Relaxed crystal structures

MgZn3O4 (Cmcm), relaxed in r2SCAN:
{"group": "Cmcm", "cell": {"a": 7.794, "b": 7.784, "c": 6.507}, "sites": [["Mg", "4c", 0, 0.1778, 0.25], ["Zn", "4c", 0, 0.816, 0.25], ["Zn", "8e", 0.3195, 0, 0], ["O", "8g", 0.1828, 0.0004, 0.25], ["O", "8f", 0, 0.3161, 0.0016]]}
